Relaxed structures: C2/m NbAs2(001) on Pmc21 AlGaN2(110) [wurtzite (10-10)]

4 cells of NbAs2(001) on 2 of AlGaN2(110), with [110] along [001]; the film is strained by +2.5% and −2.3% in the plane and +0.0% along its normal. The learned potential PET-MAD placed the film on the substrate, for up to three pairs of terminations. DFT then relaxed up to 6 Å on each side of the interface, with the rest of the substrate held and the rest of the film rigid, and the same atoms of each slab alone.

The interface (28 Al, 32 As, 28 Ga, 56 N and 16 Nb atoms), relaxed in r2SCAN+rVV10:
160
Lattice="5.0877 0 0 0 12.5553 0 0 0 44.8" pbc="T T F"
N 0.664 0.733 6.932
N 0.598 3.94 6.93
N 0.664 7.01 6.932
N 0.598 10.217 6.93
Al 2.41 0.768 7.154
Ga 2.391 3.917 7.154
Al 2.41 7.046 7.154
Ga 2.391 10.195 7.154
Ga 0.029 2.321 7.706
Al 0.021 5.492 7.713
N 3.219 5.51 7.745
Ga 0.029 8.599 7.706
Al 0.021 11.77 7.713
N 3.219 11.788 7.745
N 3.162 2.312 7.806
N 3.162 8.59 7.806
N 0.655 2.307 9.627
Al 2.534 2.336 9.647
N 0.578 5.511 9.586
Ga 2.524 5.49 9.646
N 0.655 8.585 9.627
Al 2.534 8.614 9.647
N 0.578 11.789 9.586
Ga 2.524 11.767 9.646
Al 0.013 0.778 10.497
N 3.203 0.804 10.488
Ga 0.016 3.901 10.5
N 3.137 3.882 10.523
Al 0.013 7.056 10.497
N 3.203 7.082 10.488
Ga 0.016 10.179 10.5
N 3.137 10.16 10.523
N 0.58 0.807 12.303
Ga 2.542 0.782 12.317
N 0.655 3.876 12.343
Al 2.544 3.908 12.324
N 0.58 7.085 12.303
Ga 2.542 7.059 12.317
N 0.655 10.154 12.343
Al 2.544 10.186 12.324
Al 0 2.348 13.226
N 3.199 2.38 13.207
N 3.124 5.449 13.248
Ga 5.086 5.475 13.233
Al 0 8.626 13.226
N 3.199 8.658 13.207
N 3.124 11.727 13.248
Ga 5.086 11.752 13.233
N 0.58 2.379 15.023
Ga 2.542 2.354 15.037
Al 2.544 5.481 15.044
Ga 2.542 8.631 15.037
N 0.58 8.657 15.023
Al 2.544 11.758 15.044
N 0.655 5.448 15.063
N 0.655 11.726 15.063
Al 0 3.92 15.946
N 3.199 3.952 15.927
Al 0 10.198 15.946
N 3.199 10.23 15.927
N 3.124 0.744 15.967
Ga 5.086 0.769 15.953
N 3.124 7.022 15.967
Ga 5.086 7.047 15.953
N 0.58 3.951 17.742
N 0.58 10.229 17.742
N 0.655 0.743 17.782
Al 2.544 0.775 17.764
Ga 2.542 3.926 17.757
N 0.655 7.02 17.782
Al 2.544 7.053 17.764
Ga 2.542 10.204 17.757
N 3.199 5.524 18.647
N 3.199 11.802 18.647
N 3.124 2.316 18.687
Ga 5.086 2.341 18.673
Al 0 5.492 18.666
N 3.124 8.594 18.687
Ga 5.086 8.619 18.673
Al 0 11.77 18.666
N 0.604 11.825 20.442
N 0.644 2.341 20.522
Al 2.538 2.354 20.487
N 0.568 5.5 20.465
Ga 2.53 5.498 20.497
N 0.667 8.593 20.478
Al 2.558 8.608 20.492
Ga 2.559 11.762 20.475
Al 5.071 7.057 21.343
Ga 0.03 10.211 21.322
Al 0.011 0.796 21.376
N 3.211 0.814 21.354
N 3.098 3.881 21.44
Ga 5.055 3.929 21.447
N 3.184 7.085 21.401
N 3.173 10.157 21.392
N 0.586 7.105 23.087
N 0.783 10.241 23.104
Ga 2.577 0.732 23.172
N 0.622 0.833 23.176
Al 2.478 3.892 23.239
Al 2.656 10.143 23.225
N 0.573 3.91 23.344
Ga 2.519 7.072 23.3
Al 0.112 8.712 23.837
N 3.168 2.324 24.102
Al 5.054 2.334 24.142
N 3.204 11.708 24.078
Ga 0.114 11.774 24.087
N 2.908 5.417 24.187
Ga 4.86 5.643 24.233
N 3.385 8.667 24.155
Nb 1.465 4.847 26.023
Nb 2.543 1.884 26.06
Nb 3.62 11.155 26.112
Nb 4.74 7.911 26.273
As 0.988 10.2 26.449
As 5.063 0.875 26.501
As 2.29 7.185 26.693
As 3.948 4.016 26.769
As 2.616 12.53 28.101
As 1.402 3.102 28.151
As 0.096 6.17 28.181
As 3.783 9.392 28.2
Nb 3.905 2.228 28.724
Nb 2.613 5.365 28.738
Nb 1.265 8.545 28.721
Nb 0.045 11.645 28.66
As 0.215 0.942 30.597
As 4.025 4.095 30.626
As 2.73 7.262 30.605
As 1.457 10.406 30.601
As 2.52 1.749 30.986
As 1.248 4.888 30.986
As 5.064 8.027 30.986
As 3.792 11.165 30.986
Nb 3.952 0.461 32.861
Nb 2.68 3.6 32.861
Nb 1.408 6.739 32.861
Nb 0.136 9.877 32.861
As 0.134 2.752 33.414
As 3.95 5.89 33.414
As 2.678 9.029 33.414
As 1.406 12.168 33.414
As 2.876 1.863 34.984
As 1.604 5.002 34.984
As 0.332 8.141 34.984
As 4.148 11.28 34.984
Nb 0.325 1.011 35.487
Nb 4.141 4.15 35.487
Nb 2.869 7.288 35.487
Nb 1.597 10.427 35.487
As 0.422 2.874 37.518
As 4.238 6.013 37.518
As 2.966 9.152 37.518
As 1.694 12.29 37.518
As 4.559 0.671 37.966
As 3.287 3.81 37.966
As 2.015 6.949 37.966
As 0.743 10.088 37.966

The strained slab of C2/m NbAs2(001) alone (32 As and 16 Nb atoms), relaxed in r2SCAN+rVV10:
48
Lattice="5.0877 0 0 0 12.5553 0 0 0 25.6" pbc="T T F"
As 4.347 0.213 6.983
As 3.075 3.351 6.984
As 1.804 6.489 6.984
As 0.532 9.629 6.984
Nb 1.718 1.009 7.327
Nb 0.446 4.148 7.327
Nb 4.262 7.287 7.327
Nb 2.99 10.426 7.327
As 1.438 2.716 9.18
As 0.166 5.855 9.18
As 3.982 8.994 9.18
As 2.71 12.133 9.18
Nb 4.049 1.891 9.333
Nb 2.777 5.03 9.333
Nb 1.505 8.169 9.333
Nb 0.233 11.308 9.333
As 0.303 0.595 11.261
As 4.119 3.734 11.261
As 2.847 6.872 11.261
As 1.575 10.011 11.261
As 2.65 1.391 11.663
As 1.379 4.529 11.663
As 0.107 7.668 11.663
As 3.922 10.807 11.663
Nb 4.082 0.103 13.537
Nb 2.811 3.242 13.537
Nb 1.539 6.38 13.537
Nb 0.267 9.519 13.537
As 0.264 2.393 14.091
As 4.08 5.532 14.091
As 2.808 8.671 14.091
As 1.536 11.81 14.091
As 3.007 1.505 15.66
As 1.735 4.644 15.66
As 0.463 7.783 15.66
As 4.279 10.921 15.66
Nb 0.455 0.652 16.164
Nb 4.271 3.791 16.164
Nb 2.999 6.93 16.164
Nb 1.727 10.069 16.164
As 0.553 2.516 18.195
As 4.368 5.655 18.195
As 3.096 8.793 18.195
As 1.824 11.932 18.195
As 4.69 0.313 18.642
As 3.418 3.452 18.642
As 2.146 6.591 18.642
As 0.874 9.73 18.642

The interface (28 Al, 32 As, 28 Ga, 56 N and 16 Nb atoms), relaxed in r2SCAN+rVV10:
160
Lattice="5.0877 0 0 0 12.5553 0 0 0 44.8" pbc="T T F"
N 0.664 0.733 6.6
N 0.598 3.94 6.598
N 0.664 7.01 6.6
N 0.598 10.217 6.598
Al 2.41 0.768 6.822
Ga 2.391 3.917 6.823
Al 2.41 7.046 6.822
Ga 2.391 10.195 6.823
Ga 0.029 2.321 7.375
Al 0.021 5.492 7.381
N 3.219 5.51 7.413
Ga 0.029 8.599 7.375
Al 0.021 11.77 7.381
N 3.219 11.788 7.413
N 3.162 2.312 7.475
N 3.162 8.59 7.475
N 0.655 2.307 9.295
Al 2.534 2.336 9.315
N 0.578 5.511 9.254
Ga 2.524 5.49 9.315
N 0.655 8.585 9.295
Al 2.534 8.614 9.315
N 0.578 11.789 9.254
Ga 2.524 11.767 9.315
Al 0.013 0.778 10.166
N 3.203 0.804 10.156
Ga 0.016 3.901 10.168
N 3.137 3.882 10.192
Al 0.013 7.056 10.166
N 3.203 7.082 10.156
Ga 0.016 10.179 10.168
N 3.137 10.16 10.192
N 0.58 0.807 11.971
Ga 2.542 0.782 11.986
N 0.655 3.876 12.011
Al 2.544 3.908 11.993
N 0.58 7.085 11.971
Ga 2.542 7.059 11.986
N 0.655 10.154 12.011
Al 2.544 10.186 11.993
Al 0 2.348 12.895
N 3.199 2.38 12.876
N 3.124 5.449 12.916
Ga 5.086 5.475 12.902
Al 0 8.626 12.895
N 3.199 8.658 12.876
N 3.124 11.727 12.916
Ga 5.086 11.752 12.902
N 0.58 2.379 14.691
Ga 2.542 2.354 14.706
N 0.655 5.448 14.731
Al 2.544 5.481 14.713
Ga 2.542 8.631 14.706
N 0.58 8.657 14.691
N 0.655 11.726 14.731
Al 2.544 11.758 14.713
N 3.124 0.744 15.636
Ga 5.086 0.769 15.622
Al 0 3.92 15.614
N 3.199 3.952 15.596
N 3.124 7.022 15.636
Ga 5.086 7.047 15.622
Al 0 10.198 15.614
N 3.199 10.23 15.596
Al 2.544 0.775 17.432
Ga 2.542 3.926 17.425
N 0.58 3.951 17.411
Al 2.544 7.053 17.432
N 0.58 10.229 17.411
Ga 2.542 10.204 17.425
N 0.655 0.743 17.451
N 0.655 7.02 17.451
Ga 5.086 2.341 18.341
Al 0 5.492 18.334
N 3.199 5.524 18.316
Ga 5.086 8.619 18.341
Al 0 11.77 18.334
N 3.199 11.802 18.316
N 3.124 2.316 18.356
N 3.124 8.594 18.356
N 0.575 5.534 20.138
N 0.597 11.793 20.115
Ga 2.554 11.786 20.146
N 0.659 2.341 20.163
Al 2.555 2.357 20.166
Ga 2.532 5.501 20.15
N 0.654 8.568 20.165
Al 2.543 8.611 20.156
Al 0.009 0.798 21.009
N 3.215 0.809 21.017
Ga 0.003 10.179 20.994
N 3.118 3.923 21.083
Ga 5.074 3.928 21.072
N 3.181 7.093 21.095
Al 5.077 7.055 21.077
N 3.143 10.154 21.06
N 0.66 0.827 22.773
N 0.699 10.117 22.801
Ga 2.611 0.861 22.912
N 0.656 3.929 22.895
Al 2.551 3.875 22.915
N 0.553 7.095 22.901
Ga 2.525 7.07 22.93
Al 2.588 10.193 22.856
Ga 0.145 11.762 23.564
Al 5.073 2.349 23.694
N 3.28 2.411 23.662
N 3.202 11.741 23.701
Al 0.022 8.669 23.793
N 3.207 8.674 23.841
N 3.081 5.456 23.923
Ga 5.076 5.466 23.887
As 1.987 8.947 25.442
As 1.877 5.453 25.533
As 4.033 11.613 25.53
As 0.999 1.983 25.911
Nb 0.526 4.045 27.334
Nb 4.133 1.008 27.355
Nb 1.667 7.218 27.395
Nb 2.842 10.362 27.427
As 4.25 6.351 27.914
As 0.341 9.495 27.931
As 1.583 0.066 28.012
As 3.004 3.254 28.001
As 0.306 2.322 29.418
As 1.582 5.438 29.43
As 2.832 8.566 29.426
As 4.077 11.753 29.416
Nb 2.836 1.458 30.024
Nb 4.133 4.598 30.029
Nb 0.296 7.695 30.018
Nb 1.555 10.866 30.047
As 1.407 0.174 31.905
As 2.679 3.313 31.905
As 3.95 6.452 31.905
As 0.135 9.59 31.905
As 4.218 0.973 32.286
As 0.402 4.112 32.286
As 1.674 7.251 32.286
As 2.946 10.39 32.286
Nb 4.054 2.844 34.152
Nb 0.238 5.983 34.152
Nb 1.51 9.122 34.152
Nb 2.782 12.26 34.152
As 1.514 1.99 34.734
As 2.787 5.129 34.734
As 4.058 8.268 34.734
As 0.243 11.407 34.734
As 3.863 1.097 36.297
As 0.048 4.236 36.297
As 1.319 7.375 36.297
As 2.591 10.514 36.297
Nb 1.329 0.267 36.824
Nb 2.6 3.406 36.824
Nb 3.872 6.545 36.824
Nb 0.057 9.683 36.824
As 0.603 2.422 38.241
As 1.875 5.56 38.241
As 3.147 8.699 38.241
As 4.419 11.838 38.241

The strained slab of C2/m NbAs2(001) alone (32 As and 16 Nb atoms), relaxed in r2SCAN+rVV10:
48
Lattice="5.0877 0 0 0 12.5553 0 0 0 25.92" pbc="T T F"
As 4.217 11.631 6.634
As 1.476 8.979 6.856
As 1.281 1.933 7.104
As 2.468 5.078 7.089
Nb 4.189 0.958 8.402
Nb 2.932 10.489 8.371
Nb 0.466 4.065 8.534
Nb 1.688 7.133 8.535
As 1.666 0.151 9.024
As 3.007 3.238 8.979
As 4.23 6.336 9
As 0.27 9.555 9.061
As 0.246 2.332 10.546
As 2.81 8.605 10.487
As 4.082 11.792 10.482
As 1.493 5.431 10.611
Nb 2.81 1.47 11.113
Nb 4.061 4.628 11.131
Nb 0.275 7.743 11.101
Nb 1.552 10.887 11.082
As 1.369 0.202 12.982
As 2.641 3.341 12.982
As 3.913 6.479 12.982
As 0.098 9.618 12.982
As 4.181 1.001 13.362
As 0.365 4.14 13.362
As 1.637 7.279 13.362
As 2.909 10.418 13.362
Nb 4.017 2.872 15.228
Nb 0.201 6.011 15.228
Nb 1.473 9.149 15.228
Nb 2.745 12.288 15.228
As 1.477 2.018 15.81
As 2.749 5.157 15.81
As 4.021 8.296 15.81
As 0.205 11.435 15.81
As 3.826 1.125 17.374
As 0.011 4.264 17.374
As 1.282 7.403 17.374
As 2.554 10.542 17.374
Nb 1.292 0.295 17.9
Nb 2.563 3.433 17.9
Nb 3.835 6.572 17.9
Nb 0.019 9.711 17.9
As 0.566 2.449 19.317
As 1.838 5.588 19.317
As 3.11 8.727 19.317
As 4.381 11.866 19.317

The interface (28 Al, 32 As, 28 Ga, 56 N and 16 Nb atoms), relaxed in r2SCAN+rVV10:
160
Lattice="5.0877 0 0 0 12.5553 0 0 0 44.8" pbc="T T F"
N 0.664 0.733 7.086
N 0.598 3.94 7.084
N 0.664 7.01 7.086
N 0.598 10.217 7.084
Al 2.41 0.768 7.309
Ga 2.391 3.917 7.309
Al 2.41 7.046 7.309
Ga 2.391 10.195 7.309
Ga 0.029 2.321 7.861
Al 0.021 5.492 7.868
N 3.219 5.51 7.899
Ga 0.029 8.599 7.861
Al 0.021 11.77 7.868
N 3.219 11.788 7.899
N 3.162 2.312 7.961
N 3.162 8.59 7.961
N 0.578 5.511 9.74
N 0.578 11.789 9.74
N 0.655 2.307 9.781
Al 2.534 2.336 9.801
Ga 2.524 5.49 9.801
N 0.655 8.585 9.781
Al 2.534 8.614 9.801
Ga 2.524 11.767 9.801
N 3.203 0.804 10.642
N 3.203 7.082 10.642
Al 0.013 0.778 10.652
Ga 0.016 3.901 10.655
N 3.137 3.882 10.678
Al 0.013 7.056 10.652
Ga 0.016 10.179 10.655
N 3.137 10.16 10.678
N 0.58 0.807 12.457
Ga 2.542 0.782 12.472
N 0.655 3.876 12.498
Al 2.544 3.908 12.479
N 0.58 7.085 12.457
Ga 2.542 7.059 12.472
N 0.655 10.154 12.498
Al 2.544 10.186 12.479
Al 0 2.348 13.381
N 3.199 2.38 13.362
N 3.124 5.449 13.402
Ga 5.086 5.475 13.388
Al 0 8.626 13.381
N 3.199 8.658 13.362
N 3.124 11.727 13.402
Ga 5.086 11.752 13.388
N 0.58 2.379 15.177
Ga 2.542 2.354 15.192
N 0.655 5.448 15.217
Al 2.544 5.481 15.199
Ga 2.542 8.631 15.192
N 0.58 8.657 15.177
N 0.655 11.726 15.217
Al 2.544 11.758 15.199
N 3.124 0.744 16.122
Ga 5.086 0.769 16.108
Al 0 3.92 16.101
N 3.199 3.952 16.082
N 3.124 7.022 16.122
Ga 5.086 7.047 16.108
Al 0 10.198 16.101
N 3.199 10.23 16.082
N 0.655 0.743 17.937
Al 2.544 0.775 17.918
Ga 2.542 3.926 17.911
N 0.58 3.951 17.897
N 0.655 7.02 17.937
Al 2.544 7.053 17.918
N 0.58 10.229 17.897
Ga 2.542 10.204 17.911
N 3.124 2.316 18.842
Ga 5.086 2.341 18.827
Al 0 5.492 18.82
N 3.199 5.524 18.802
N 3.124 8.594 18.842
Ga 5.086 8.619 18.827
Al 0 11.77 18.82
N 3.199 11.802 18.802
N 0.657 2.328 20.642
Al 2.55 2.351 20.644
N 0.58 5.54 20.614
Ga 2.533 5.503 20.619
Al 2.544 8.629 20.64
N 0.591 11.768 20.617
Ga 2.554 11.77 20.648
N 0.654 8.591 20.675
N 3.207 0.814 21.475
Al 5.086 0.777 21.506
N 3.121 3.934 21.547
Ga 5.071 3.917 21.508
Al 0 7.063 21.539
N 3.197 7.098 21.55
N 3.13 10.132 21.593
Ga 5.085 10.191 21.572
N 0.625 0.802 23.263
N 0.67 3.914 23.319
Ga 2.537 7.077 23.348
Ga 2.573 0.817 23.37
Al 2.545 3.883 23.369
N 0.589 7.072 23.375
N 0.68 10.147 23.436
Al 2.558 10.238 23.415
Al 5.071 2.341 24.097
N 3.275 2.414 24.08
N 3.163 11.76 24.146
Ga 5.033 11.813 24.22
Ga 0.014 5.423 24.252
N 3.087 5.496 24.323
Al 0.07 8.629 24.268
N 3.259 8.64 24.34
As 3.052 8.238 26.206
As 2.907 5.758 26.258
As 0.96 2.135 26.382
As 0.413 12.27 26.552
As 0.024 4.956 26.675
As 0.714 8.356 26.794
As 2.556 11.28 26.837
As 3.463 1.917 26.947
Nb 1.225 6.292 28.548
Nb 4.997 3.111 28.617
Nb 2.459 9.439 28.597
Nb 3.816 0.001 28.655
As 2.481 4.022 29.224
As 3.741 7.137 29.239
As 1.263 0.884 29.318
As 5.048 10.278 29.279
As 3.863 1.789 30.724
As 0.066 4.946 30.662
As 1.304 8.053 30.669
As 2.589 11.189 30.699
Nb 1.306 2.649 31.304
Nb 2.578 5.788 31.304
Nb 3.85 8.927 31.304
Nb 0.034 12.066 31.304
As 1.465 0.798 33.18
As 2.737 3.937 33.18
As 4.009 7.076 33.18
As 0.193 10.215 33.18
As 5.067 3.129 33.582
As 1.251 6.268 33.582
As 2.523 9.407 33.582
As 3.795 12.546 33.582
Nb 0.081 1.283 35.515
Nb 1.353 4.421 35.515
Nb 2.625 7.56 35.515
Nb 3.897 10.699 35.515
As 2.692 2.108 35.672
As 3.964 5.246 35.672
As 0.148 8.385 35.672
As 1.42 11.524 35.672
Nb 2.295 0.436 37.556
Nb 3.567 3.574 37.556
Nb 4.839 6.713 37.556
Nb 1.023 9.852 37.556
As 0.934 2.767 37.884
As 2.206 5.906 37.884
As 3.478 9.045 37.884
As 4.75 12.184 37.884

The strained slab of C2/m NbAs2(001) alone (32 As and 16 Nb atoms), relaxed in r2SCAN+rVV10:
48
Lattice="5.0877 0 0 0 12.5553 0 0 0 25.6" pbc="T T F"
As 0.718 3.04 6.941
As 1.991 6.181 6.941
As 3.263 9.32 6.941
As 4.534 12.457 6.941
As 3.582 2.105 7.489
As 4.855 5.244 7.489
As 1.039 8.384 7.489
As 2.31 11.523 7.489
Nb 3.766 0.211 9.423
Nb 5.038 3.35 9.423
Nb 1.222 6.489 9.423
Nb 2.494 9.628 9.423
As 1.227 1.067 9.98
As 2.499 4.206 9.98
As 3.771 7.345 9.98
As 5.043 10.483 9.98
As 3.886 1.975 11.494
As 0.07 5.114 11.494
As 1.343 8.253 11.494
As 2.614 11.391 11.494
Nb 1.331 2.832 12.059
Nb 2.603 5.971 12.059
Nb 3.875 9.11 12.059
Nb 0.059 12.248 12.059
As 1.49 0.981 13.935
As 2.762 4.12 13.935
As 4.034 7.258 13.935
As 0.218 10.397 13.935
As 3.82 0.173 14.337
As 0.004 3.312 14.337
As 1.276 6.451 14.337
As 2.548 9.59 14.337
Nb 0.106 1.465 16.27
Nb 1.378 4.604 16.27
Nb 2.65 7.743 16.27
Nb 3.922 10.882 16.27
As 2.717 2.29 16.426
As 3.989 5.429 16.426
As 0.173 8.568 16.426
As 1.445 11.706 16.426
Nb 2.32 0.618 18.311
Nb 3.592 3.757 18.311
Nb 4.864 6.896 18.311
Nb 1.048 10.035 18.311
As 0.959 2.95 18.639
As 2.231 6.089 18.639
As 3.503 9.227 18.639
As 4.775 12.366 18.639
